Relaxed structures from a DFT study of interstitial H in amorphous In-Ga-Zn oxide (In:Ga:Zn = 3:1:1)

They can include metastable forms and reference structures, such as a clean host or a free molecule. Learned potentials proposed many of the starting structures, and made any amorphous part.

A periodic cell (Ga14HIn42O98Zn14, charge +1), relaxed in HSE06:
169
Lattice="13.011 0 0 0 13.011 0 0 0 13.011" pbc="T T T"
Zn 1.076 8.167 0.118
O 5.092 9.789 0.184
In 6.15 0.883 0.474
In 1.386 2.901 0.469
O 12.573 9.427 0.459
O 2.596 4.684 0.734
In 8.818 11.346 0.807
In 11.182 3.336 0.875
Zn 6.562 8.698 0.927
Ga 3.602 10.796 0.861
O 12.803 0.244 1.015
In 4.367 3.558 1.018
O 6.187 5.114 1.124
In 0.3 11.291 1.205
Zn 10.976 8.742 1.306
In 7.589 3.524 1.361
O 9.477 4.549 1.538
O 2.26 11.86 1.545
O 10.082 1.636 1.577
O 4.877 12.366 1.597
O 7.953 9.703 1.794
O 10.663 11.33 1.791
O 7.687 12.883 1.752
O 5.833 2.401 1.853
O 12.953 3.125 1.901
O 1.328 7.548 1.921
Zn 11.302 0.254 2.147
O 2.691 2.216 2.075
In 2.184 5.827 2.482
O 3.406 9.64 2.506
O 5.902 7.768 2.599
In 3.227 0.28 2.693
Ga 5.762 5.944 2.751
Zn 8.819 1.162 2.968
O 4.085 5.114 2.961
O 10.544 8.7 3.138
O 0.106 10.48 3.139
In 6.299 12.192 3.208
O 8.001 3.058 3.314
Ga 4.813 9.021 3.427
In 1.616 9.019 3.453
In 1.136 2.579 3.635
In 8.158 8.855 3.724
In 10.962 10.679 3.76
In 9.748 4.141 3.902
O 1.434 4.585 3.895
O 11.42 5.298 3.921
O 8.72 6.794 4.024
O 6.032 10.294 4.027
O 11.756 12.763 4.029
Zn 10.652 7.066 4.123
O 4.74 0.224 4.234
O 1.694 0.506 4.255
O 6.171 5.328 4.425
O 8.964 10.695 4.386
O 7.721 0.243 4.519
O 9.951 2.109 4.548
O 1.627 7.257 4.649
In 0.529 11.834 4.87
In 4.384 4.348 4.962
In 0.167 5.708 5.072
O 4.281 8.498 5.106
In 7.719 2.269 5.247
O 3.12 2.647 5.251
O 1.499 10.051 5.356
O 0.016 2.479 5.521
In 11.37 1.083 5.63
Ga 4.417 1.351 5.613
In 7.603 6.182 5.708
O 11.893 7.355 5.737
O 7.284 8.382 5.731
Ga 8.454 11.855 5.68
O 8.606 4.221 5.762
O 11.756 10.632 5.823
O 5.713 2.656 5.98
H 6.067 12.375 5.987
In 5.615 9.684 6.161
In 2.922 7.522 6.323
In 1.671 1.364 6.424
In 13.004 9.027 6.396
O 6.637 11.721 6.404
O 3.62 5.52 6.46
O 9.894 12.744 6.489
O 0.14 12.968 6.775
O 3.522 0.425 6.964
O 0.701 5.176 6.991
O 10.934 4.77 7.124
O 8.89 10.57 7.225
O 8.05 2.049 7.325
Ga 9.48 3.645 7.34
Ga 10.678 10.994 7.319
O 6.538 5.435 7.421
O 8.991 6.778 7.357
O 10.812 2.2 7.5
In 12.537 3.536 7.526
In 11.078 6.73 7.566
O 1.345 8.066 7.589
O 4.082 10.417 7.616
In 8.294 8.692 7.685
In 2.502 4.55 7.924
O 11.251 9.089 7.896
In 6.453 3.369 7.986
O 4.311 7.589 7.994
O 1.468 2.697 8.07
O 6.43 9.486 8.154
In 9.467 0.767 8.348
Ga 3.628 12.107 8.294
Ga 5.062 5.974 8.44
Zn 6.713 11.381 8.405
O 4.515 4.156 8.745
Zn 0.035 12.618 8.749
O 8.513 4.084 8.881
O 10.979 12.002 8.879
Ga 4.6 9.156 8.952
O 1.979 12.009 9.168
In 8.054 6.017 9.342
O 5.214 12.288 9.316
O 8.048 12.483 9.276
O 11.899 6.913 9.53
O 12.393 3.743 9.647
O 2.342 5.8 9.587
In 1.429 7.703 9.621
O 8.803 7.924 9.682
Ga 11.549 8.757 9.668
O 6.098 6.357 9.928
O 6.346 2.498 9.952
Zn 6.517 0.591 10.064
O 3.318 1.86 10.117
O 2.986 9.036 10.12
O 12.775 0.919 10.157
In 1.3 2.382 10.199
O 0.194 9.38 10.248
O 9.486 1.7 10.27
Zn 11.284 2.333 10.353
O 5.395 9.309 10.635
In 9.447 11.627 10.56
Ga 4.664 2.943 10.691
Zn 8.175 3.15 10.817
O 10.489 9.771 10.808
In 1.96 10.801 10.896
In 12.604 5.345 10.992
O 8.117 5.091 11.463
O 1.214 3.99 11.6
In 8.68 8.616 11.606
In 5.76 11.083 11.567
Zn 3.326 0.61 11.728
In 2.736 5.537 11.7
O 0.985 6.86 11.659
O 4.597 4.428 11.778
Ga 4.003 8.745 11.842
Zn 12.088 10.219 11.789
O 6.646 12.858 11.823
O 7.988 10.525 11.875
O 0.297 11.691 11.921
O 3.666 11.748 11.919
In 6.044 5.996 11.992
Ga 12.816 0.511 12.16
O 1.519 1.328 12.163
O 11.549 1.978 12.281
O 4.146 7.004 12.287
O 9.982 12.4 12.341
O 11.225 4.906 12.443
O 4.569 1.944 12.476
Zn 9.578 1.247 12.56
O 7.927 2.333 12.697
O 7.369 7.422 12.727
O 2.464 9.546 12.693
In 9.423 5.881 12.914
O 10.132 7.788 12.886

A periodic cell (Ga14HIn42O98Zn14, charge +1), relaxed in r2SCAN:
169
Lattice="13.011 0 0 0 13.011 0 0 0 13.011" pbc="T T T"
O 4.523 1.864 0.054
Zn 1.012 8.191 0.123
O 5.105 9.758 0.234
In 1.429 2.796 0.463
O 12.529 9.445 0.509
In 6.252 0.907 0.712
O 2.588 4.603 0.699
In 11.252 3.439 0.872
Zn 6.595 8.686 0.924
Ga 3.639 10.795 0.927
In 8.82 11.405 0.872
O 12.865 0.339 1.077
O 6.126 5.096 1.09
In 7.755 3.702 1.217
O 9.584 4.702 1.236
In 4.393 3.535 1.265
Zn 10.883 8.79 1.322
In 0.256 11.324 1.256
O 10.109 1.692 1.521
O 2.257 11.823 1.608
O 8.06 9.637 1.731
O 4.932 12.308 1.737
O 10.718 11.371 1.794
O 0.039 3.289 1.922
O 1.18 7.514 1.931
O 7.741 12.915 1.94
Zn 11.307 0.327 2.163
O 2.671 2.235 2.21
O 6.014 2.58 2.307
In 2 5.745 2.356
O 3.413 9.556 2.523
In 3.24 0.261 2.731
Ga 5.734 5.943 2.723
O 5.992 7.75 2.656
O 3.998 5.234 2.873
Zn 9.036 1.441 3.137
O 8.427 3.4 3.13
O 10.467 8.756 3.172
O 0.101 10.446 3.176
In 1.598 8.982 3.446
Ga 4.844 9.005 3.447
In 6.358 12.253 3.438
In 1.095 2.531 3.685
In 8.149 8.862 3.713
O 11.593 5.432 3.777
In 10.923 10.738 3.787
O 1.639 4.564 4.037
O 6.116 10.25 3.976
O 11.794 12.745 4.01
O 8.748 6.761 4.052
Zn 10.675 7.121 4.126
O 4.712 0.259 4.275
O 1.692 0.441 4.309
In 10.012 4.221 4.274
O 8.86 10.831 4.335
O 10.348 2.19 4.427
In 6.837 3.062 4.353
O 6.059 5.137 4.375
O 7.575 0.91 4.475
O 1.676 7.267 4.688
In 3.837 4.469 4.863
In 0.562 11.763 4.89
In 0.223 5.779 5.068
O 4.399 8.514 5.163
O 3.047 2.568 5.304
H 7.803 0.983 5.429
O 1.541 9.97 5.412
O 0.056 2.44 5.573
In 11.39 0.962 5.675
Ga 4.421 1.302 5.714
O 8.352 4.136 5.687
In 7.586 6.181 5.696
O 11.848 7.343 5.785
O 7.338 8.384 5.767
O 11.76 10.642 5.798
O 5.585 2.711 5.996
Ga 8.468 11.535 5.955
In 5.692 9.834 6.159
O 6.694 11.751 6.345
In 2.938 7.741 6.382
In 1.667 1.308 6.485
O 3.479 5.629 6.496
In 12.972 9.008 6.452
O 9.864 12.649 6.498
O 10.819 4.551 6.596
O 0.125 12.908 6.829
O 3.511 0.421 7.077
Ga 9.385 3.392 7.128
O 0.459 5.236 7.062
O 8.106 1.9 7.205
O 6.503 5.421 7.359
O 9.067 6.678 7.375
O 9.028 10.423 7.37
Ga 10.794 10.992 7.404
O 10.829 2.069 7.498
In 12.46 3.431 7.47
In 11.171 6.391 7.546
O 4.057 10.39 7.646
O 1.337 8.059 7.655
In 6.606 3.301 7.778
In 8.282 8.584 7.764
In 2.338 4.654 7.935
O 11.432 9.254 7.954
O 1.457 2.716 8.131
O 4.263 7.582 8.107
O 6.449 9.51 8.187
Zn 6.68 11.48 8.318
In 9.425 0.735 8.385
Ga 5.069 5.968 8.39
Ga 3.614 12.067 8.367
O 8.577 3.995 8.736
O 4.398 4.186 8.678
Zn 0 12.619 8.813
O 10.984 12.085 8.934
Ga 4.671 9.171 9
In 8.113 5.91 9.311
O 1.96 12.066 9.258
O 7.988 12.499 9.336
O 5.197 12.223 9.398
O 12.053 3.927 9.466
O 11.866 6.902 9.473
O 2.103 5.766 9.645
In 1.472 7.787 9.702
O 8.809 7.849 9.72
Ga 11.543 8.736 9.682
O 6.385 2.536 9.803
O 6.131 6.253 9.881
Zn 6.417 0.627 10.125
O 12.802 0.982 10.17
In 1.525 2.167 10.206
O 3.021 9.122 10.174
O 3.568 1.774 10.259
Ga 4.69 3.201 10.286
O 9.518 1.683 10.352
Zn 11.317 2.42 10.371
O 0.171 9.354 10.373
In 9.433 11.674 10.597
O 5.455 9.26 10.697
Zn 8.184 3.1 10.753
In 12.771 5.322 10.83
O 10.447 9.798 10.771
In 1.953 10.854 11.011
O 8.176 5.025 11.377
O 1.267 3.848 11.489
In 8.61 8.677 11.593
In 5.771 11.1 11.586
O 4.62 4.358 11.691
In 2.752 5.473 11.721
O 1.041 6.854 11.722
Zn 12.006 10.208 11.84
Zn 3.561 0.646 11.942
Ga 4.013 8.742 11.894
O 7.955 10.604 11.908
O 6.496 12.958 11.908
In 6.042 5.97 11.959
O 0.218 11.702 11.971
O 3.684 11.746 12.025
Ga 12.823 0.533 12.19
O 1.617 1.204 12.182
O 11.619 2.029 12.288
O 11.443 4.946 12.341
O 4.148 6.973 12.271
O 9.987 12.44 12.391
Zn 9.601 1.305 12.56
In 9.636 5.94 12.629
O 7.845 2.301 12.713
O 7.351 7.409 12.693
O 10.164 7.898 12.8
O 2.456 9.532 12.755

A periodic cell (Ga14HIn42O98Zn14, charge +1), relaxed in HSE06:
169
Lattice="13.011 0 0 0 13.011 0 0 0 13.011" pbc="T T T"
O 4.539 1.886 0.066
Zn 1.028 8.19 0.129
O 5.095 9.774 0.232
In 1.462 2.824 0.463
O 12.531 9.442 0.496
In 6.26 0.918 0.69
O 2.621 4.612 0.708
In 11.267 3.386 0.861
Zn 6.571 8.683 0.947
Ga 3.644 10.812 0.934
In 8.787 11.376 0.876
O 12.841 0.27 1.055
O 6.135 5.091 1.1
In 7.765 3.706 1.229
O 9.611 4.646 1.185
In 0.287 11.291 1.237
In 4.409 3.529 1.294
Zn 10.88 8.8 1.313
O 10.107 1.663 1.544
O 2.256 11.826 1.61
O 4.896 12.322 1.728
O 8.039 9.622 1.759
O 10.668 11.324 1.802
O 0.043 3.24 1.906
O 1.222 7.522 1.945
O 7.682 12.87 1.898
Zn 11.287 0.254 2.131
O 2.676 2.241 2.215
O 6.039 2.592 2.313
In 2.031 5.758 2.348
O 3.41 9.572 2.542
In 3.22 0.266 2.733
Ga 5.737 5.939 2.729
O 5.949 7.745 2.666
O 4.005 5.227 2.887
O 8.443 3.443 3.147
Zn 9.065 1.486 3.17
O 10.486 8.747 3.17
O 0.107 10.452 3.164
In 6.317 12.257 3.402
In 1.604 8.999 3.461
Ga 4.836 9.015 3.467
In 1.095 2.545 3.68
In 8.161 8.866 3.731
O 11.583 5.427 3.821
In 10.932 10.718 3.792
O 1.625 4.582 4.01
O 6.1 10.272 3.983
O 11.769 12.734 4.018
O 8.736 6.792 4.081
Zn 10.671 7.124 4.136
O 4.699 0.266 4.262
O 1.675 0.455 4.296
In 10.025 4.215 4.323
O 7.572 0.916 4.43
In 6.848 3.078 4.355
O 6.059 5.132 4.378
O 8.889 10.791 4.367
O 10.34 2.2 4.491
O 1.659 7.297 4.709
In 3.821 4.479 4.861
In 0.546 11.778 4.88
In 0.231 5.796 5.07
O 4.381 8.545 5.184
O 3.066 2.582 5.295
H 7.804 0.955 5.378
O 1.516 9.999 5.404
O 0.062 2.443 5.562
In 11.398 0.951 5.689
Ga 4.425 1.307 5.704
O 8.361 4.144 5.707
In 7.578 6.184 5.707
O 11.855 7.35 5.8
O 7.314 8.385 5.775
O 11.764 10.638 5.805
O 5.623 2.676 5.999
Ga 8.484 11.514 5.969
In 5.692 9.849 6.159
O 6.716 11.742 6.348
In 2.945 7.729 6.39
In 1.668 1.326 6.471
O 3.448 5.629 6.478
In 12.984 9.013 6.456
O 9.869 12.64 6.513
O 10.819 4.557 6.64
O 0.131 12.927 6.817
O 3.496 0.424 7.048
O 0.47 5.217 7.036
Ga 9.4 3.383 7.149
O 8.135 1.905 7.232
O 6.476 5.4 7.337
O 9.042 6.695 7.383
O 9.039 10.402 7.38
Ga 10.8 10.979 7.413
O 10.849 2.064 7.508
In 12.469 3.435 7.471
In 11.138 6.414 7.531
O 4.062 10.398 7.638
O 1.35 8.07 7.653
In 6.639 3.303 7.764
In 8.252 8.589 7.768
In 2.326 4.671 7.937
O 11.449 9.248 7.956
O 1.47 2.723 8.12
O 4.255 7.57 8.129
O 6.436 9.515 8.184
Zn 6.677 11.489 8.318
Ga 3.612 12.076 8.342
In 9.443 0.723 8.395
Ga 5.087 5.969 8.403
O 8.576 4.018 8.735
O 4.353 4.23 8.691
Zn 0.012 12.62 8.807
O 10.987 12.073 8.939
Ga 4.657 9.182 8.99
O 1.968 12.046 9.24
In 8.139 5.921 9.332
O 8.007 12.487 9.343
O 5.191 12.256 9.358
O 12.136 3.88 9.484
O 11.797 6.871 9.468
O 2.022 5.762 9.646
In 1.482 7.8 9.698
O 8.783 7.867 9.719
Ga 11.525 8.711 9.677
O 6.37 2.554 9.776
O 6.162 6.234 9.878
Zn 6.414 0.633 10.104
O 12.836 0.976 10.178
In 1.514 2.202 10.205
O 3.008 9.133 10.17
O 9.52 1.701 10.34
O 3.549 1.811 10.27
Ga 4.682 3.224 10.265
Zn 11.332 2.396 10.375
O 0.153 9.312 10.359
In 9.419 11.634 10.604
Zn 8.187 3.113 10.744
O 5.423 9.303 10.688
In 12.808 5.321 10.808
O 10.446 9.779 10.78
In 1.984 10.873 11.004
O 8.229 5.048 11.371
O 1.299 3.858 11.506
In 8.591 8.649 11.605
In 5.767 11.106 11.604
O 4.622 4.386 11.665
In 2.755 5.482 11.718
O 1.051 6.854 11.726
Zn 12.037 10.197 11.81
Zn 3.561 0.674 11.945
Ga 4.007 8.761 11.891
O 7.94 10.573 11.913
O 0.247 11.692 11.941
O 6.467 12.966 11.889
In 6.027 5.984 11.953
O 3.686 11.766 12.018
Ga 12.85 0.522 12.188
O 1.616 1.232 12.199
O 4.138 6.987 12.233
O 11.604 1.985 12.293
O 11.512 4.915 12.339
O 9.925 12.417 12.393
Zn 9.588 1.285 12.56
In 9.72 5.894 12.604
O 7.845 2.312 12.725
O 7.279 7.441 12.671
O 2.46 9.55 12.75
O 10.119 7.864 12.822

A periodic cell (Ga14HIn42O98Zn14, charge +1), relaxed in r2SCAN:
169
Lattice="13.011 0 0 0 13.011 0 0 0 13.011" pbc="T T T"
Zn 1.027 8.169 0.104
O 5.095 9.761 0.165
In 6.069 0.821 0.507
In 1.331 2.88 0.469
O 12.505 9.411 0.452
In 8.813 11.313 0.744
O 2.514 4.688 0.756
In 11.149 3.407 0.927
Zn 6.555 8.672 0.895
Ga 3.597 10.767 0.854
O 12.812 0.276 1.017
In 4.299 3.538 1.067
O 6.151 5.096 1.122
In 0.233 11.28 1.195
Zn 10.9 8.708 1.288
In 7.527 3.514 1.424
O 9.395 4.587 1.52
O 2.213 11.811 1.514
O 4.839 12.308 1.59
O 10.097 1.656 1.666
O 8.043 9.596 1.689
O 7.628 12.8 1.707
O 10.644 11.407 1.784
O 5.792 2.371 1.913
O 12.924 3.14 1.936
O 1.223 7.544 1.903
O 2.659 2.196 2.061
Zn 11.341 0.296 2.187
In 2.105 5.84 2.535
O 3.381 9.6 2.493
O 5.903 7.743 2.573
In 3.171 0.236 2.665
Zn 8.704 1.063 2.822
Ga 5.713 5.932 2.751
O 4.042 5.074 2.905
O 10.467 8.74 3.122
O 0.042 10.489 3.148
O 8.136 2.971 3.301
In 6.276 12.18 3.27
In 1.568 9 3.441
Ga 4.798 8.989 3.414
In 1.122 2.537 3.649
O 11.463 5.38 3.719
In 8.136 8.854 3.692
In 10.893 10.727 3.762
In 9.641 4.404 3.893
O 6.102 10.219 3.906
O 1.499 4.53 3.988
O 8.748 6.692 3.993
Zn 10.688 7.127 4.101
O 11.703 12.828 4.053
O 4.682 0.187 4.164
O 1.659 0.458 4.239
O 7.81 0.304 4.422
O 6.083 5.316 4.438
O 8.91 10.709 4.419
O 1.689 7.176 4.582
In 4.26 4.288 4.902
In 0.495 11.809 4.88
O 9.987 2.522 5.112
In 0.103 5.646 5.08
O 4.325 8.548 5.131
In 7.718 2.281 5.229
O 3.142 2.531 5.247
O 1.479 10.009 5.351
O 0.06 2.46 5.544
Ga 4.46 1.204 5.627
In 11.381 1.088 5.697
O 8.429 4.355 5.703
In 7.509 6.239 5.712
O 11.894 7.362 5.713
O 7.292 8.39 5.702
Ga 8.338 11.871 5.717
O 11.727 10.667 5.808
O 5.706 2.566 5.964
In 5.648 9.855 6.122
In 2.955 7.52 6.299
O 6.584 11.783 6.329
In 1.693 1.324 6.443
In 12.969 9.034 6.435
O 3.686 5.491 6.471
O 9.823 12.778 6.497
O 11.121 4.753 6.616
O 0.133 12.94 6.797
Ga 9.681 3.559 6.884
O 3.523 0.376 6.999
O 0.745 5.221 7.024
O 8.991 6.776 7.306
O 8.883 10.59 7.335
Ga 10.66 11.032 7.318
O 8.095 2.221 7.362
In 12.591 3.544 7.523
In 11.053 6.603 7.519
O 10.945 2.166 7.614
O 6.615 5.358 7.578
O 1.368 8.058 7.567
O 4.034 10.375 7.622
In 8.293 8.689 7.696
In 6.313 3.271 7.91
In 2.516 4.556 7.933
O 11.257 9.123 7.869
O 4.323 7.547 8.006
O 1.5 2.683 8.086
O 6.431 9.509 8.15
Zn 6.766 11.469 8.252
Ga 3.624 12.053 8.316
In 9.455 0.848 8.359
Ga 5.053 5.947 8.503
O 9.296 4.354 8.674
O 4.497 4.107 8.779
Zn 0.01 12.624 8.772
Ga 4.651 9.132 8.931
O 10.977 12.047 8.884
O 1.956 12.028 9.191
H 9.412 3.604 9.299
In 8.047 5.936 9.29
O 5.226 12.218 9.344
O 8.037 12.585 9.278
O 11.879 6.878 9.466
O 12.387 3.786 9.624
O 2.418 5.807 9.611
In 1.454 7.693 9.599
Ga 11.534 8.722 9.624
O 8.809 7.849 9.668
O 6.356 2.516 9.96
O 6.1 6.36 9.964
Zn 6.464 0.581 10.059
O 3.335 1.806 10.111
O 3.001 9.035 10.118
O 12.724 0.938 10.178
O 9.421 2.031 10.17
In 1.306 2.364 10.199
O 0.177 9.352 10.236
Zn 11.289 2.39 10.387
In 9.434 11.601 10.493
O 5.427 9.224 10.639
Ga 4.635 2.935 10.703
O 10.469 9.75 10.76
In 1.93 10.779 10.898
In 12.559 5.365 10.991
Zn 7.996 3.039 11.077
O 8.065 4.981 11.385
In 5.742 11.068 11.48
O 1.173 3.975 11.599
O 0.949 6.865 11.645
In 8.664 8.603 11.565
Zn 3.312 0.575 11.729
In 2.693 5.533 11.744
O 4.558 4.408 11.797
Ga 3.994 8.723 11.832
Zn 12.051 10.183 11.766
O 7.974 10.524 11.811
O 6.614 12.859 11.817
O 0.241 11.675 11.916
O 3.652 11.722 11.915
In 6.001 5.974 12.007
O 1.505 1.302 12.149
Ga 12.782 0.502 12.152
O 11.499 1.992 12.315
O 4.124 6.991 12.339
O 9.974 12.422 12.279
O 11.153 4.904 12.425
O 4.535 1.932 12.496
Zn 9.617 1.231 12.686
O 7.419 7.334 12.737
O 2.437 9.518 12.689
O 7.908 2.217 12.836
O 10.162 7.774 12.811
In 9.332 5.896 12.875

A periodic cell (Ga14HIn42O98Zn14, charge +1), relaxed in HSE06:
169
Lattice="13.011 0 0 0 13.011 0 0 0 13.011" pbc="T T T"
Zn 1.04 8.165 0.104
O 5.09 9.768 0.169
O 12.519 9.421 0.444
In 6.069 0.82 0.514
In 1.353 2.901 0.472
O 2.549 4.688 0.754
In 8.792 11.294 0.76
In 11.155 3.38 0.895
Zn 6.55 8.657 0.911
Ga 3.601 10.774 0.86
O 12.787 0.229 0.991
In 4.314 3.538 1.075
O 6.147 5.086 1.136
In 0.271 11.269 1.178
Zn 10.924 8.693 1.284
In 7.536 3.519 1.43
O 9.411 4.562 1.5
O 2.228 11.838 1.493
O 4.837 12.326 1.601
O 10.107 1.649 1.683
O 8.024 9.595 1.715
O 7.608 12.786 1.712
O 10.596 11.408 1.813
O 5.806 2.377 1.899
O 12.918 3.1 1.907
O 1.27 7.547 1.906
O 2.659 2.201 2.066
Zn 11.342 0.265 2.186
In 2.124 5.839 2.53
O 3.372 9.638 2.518
O 5.822 7.737 2.557
In 3.167 0.246 2.667
Zn 8.69 1.044 2.815
Ga 5.699 5.932 2.754
O 4.037 5.063 2.936
O 10.532 8.741 3.12
O 0.068 10.509 3.131
O 8.146 2.957 3.302
In 6.257 12.186 3.28
In 1.567 9.006 3.446
Ga 4.784 9.005 3.427
In 1.113 2.544 3.642
In 8.133 8.884 3.718
O 11.431 5.375 3.756
In 10.912 10.715 3.764
In 9.703 4.298 3.905
O 1.42 4.545 3.929
O 6.099 10.227 3.91
O 8.707 6.804 3.996
Zn 10.65 7.123 4.11
O 11.712 12.822 4.067
O 4.676 0.21 4.16
O 1.66 0.469 4.235
O 7.798 0.296 4.429
O 6.093 5.328 4.439
O 8.938 10.697 4.441
O 1.683 7.191 4.588
In 4.301 4.295 4.925
In 0.496 11.818 4.878
O 9.989 2.489 5.122
In 0.108 5.673 5.077
O 4.307 8.579 5.145
In 7.723 2.27 5.229
O 3.149 2.562 5.253
O 1.45 10.014 5.345
O 0.058 2.45 5.535
Ga 4.448 1.224 5.622
In 11.39 1.071 5.711
O 8.465 4.363 5.669
In 7.535 6.246 5.697
O 11.891 7.357 5.727
O 7.261 8.393 5.736
Ga 8.346 11.859 5.723
O 11.733 10.668 5.812
O 5.716 2.567 5.965
In 5.649 9.852 6.135
In 2.954 7.527 6.298
O 6.598 11.76 6.329
In 1.691 1.343 6.436
In 12.967 9.03 6.435
O 3.667 5.505 6.452
O 9.818 12.776 6.507
O 11.113 4.743 6.655
O 0.146 12.952 6.791
Ga 9.673 3.555 6.897
O 3.511 0.388 6.985
O 0.746 5.195 6.995
O 8.092 2.23 7.349
O 8.992 6.792 7.311
O 8.894 10.571 7.341
Ga 10.664 11.02 7.325
In 12.592 3.542 7.523
In 11.044 6.601 7.516
O 10.945 2.16 7.609
O 6.63 5.356 7.558
O 1.368 8.053 7.561
O 4.04 10.383 7.624
In 8.268 8.69 7.703
In 6.316 3.281 7.91
In 2.514 4.57 7.92
O 11.285 9.135 7.873
O 4.312 7.542 8.022
O 1.503 2.697 8.082
O 6.423 9.515 8.166
Zn 6.759 11.475 8.255
Ga 3.625 12.063 8.303
In 9.452 0.844 8.354
Ga 5.076 5.949 8.484
O 4.5 4.127 8.74
O 9.259 4.339 8.676
Zn 0.019 12.629 8.771
Ga 4.645 9.139 8.93
O 10.971 12.046 8.887
O 1.965 12.016 9.184
H 9.379 3.58 9.289
In 8.058 5.938 9.289
O 5.223 12.241 9.323
O 8.053 12.579 9.288
O 11.844 6.866 9.461
O 12.404 3.784 9.627
O 2.37 5.791 9.606
In 1.471 7.698 9.592
Ga 11.541 8.713 9.62
O 8.779 7.852 9.672
O 6.349 2.517 9.954
O 6.118 6.331 9.953
Zn 6.47 0.574 10.064
O 3.323 1.838 10.13
O 9.419 2.061 10.128
O 2.994 9.039 10.118
O 12.749 0.95 10.177
In 1.305 2.389 10.2
O 0.183 9.326 10.234
Zn 11.291 2.383 10.378
In 9.432 11.579 10.498
O 5.404 9.25 10.64
Ga 4.645 2.928 10.724
O 10.475 9.738 10.758
In 1.948 10.784 10.891
In 12.574 5.365 10.982
Zn 8.002 3.038 11.084
O 8.082 4.987 11.393
In 5.736 11.066 11.5
O 1.18 3.984 11.609
O 0.955 6.858 11.64
In 8.659 8.588 11.569
Zn 3.303 0.589 11.74
In 2.7 5.531 11.73
Zn 12.073 10.18 11.748
O 4.566 4.418 11.785
Ga 3.991 8.732 11.835
O 7.972 10.501 11.817
O 6.587 12.854 11.826
O 0.262 11.676 11.888
O 3.653 11.731 11.906
In 6.002 5.98 11.995
Ga 12.798 0.503 12.143
O 1.5 1.327 12.162
O 11.478 1.966 12.303
O 4.124 6.991 12.298
O 9.925 12.397 12.286
O 11.181 4.901 12.423
O 4.544 1.941 12.505
Zn 9.613 1.202 12.721
O 7.399 7.337 12.727
O 2.445 9.527 12.688
O 7.915 2.221 12.846
O 10.134 7.759 12.826
In 9.356 5.873 12.867
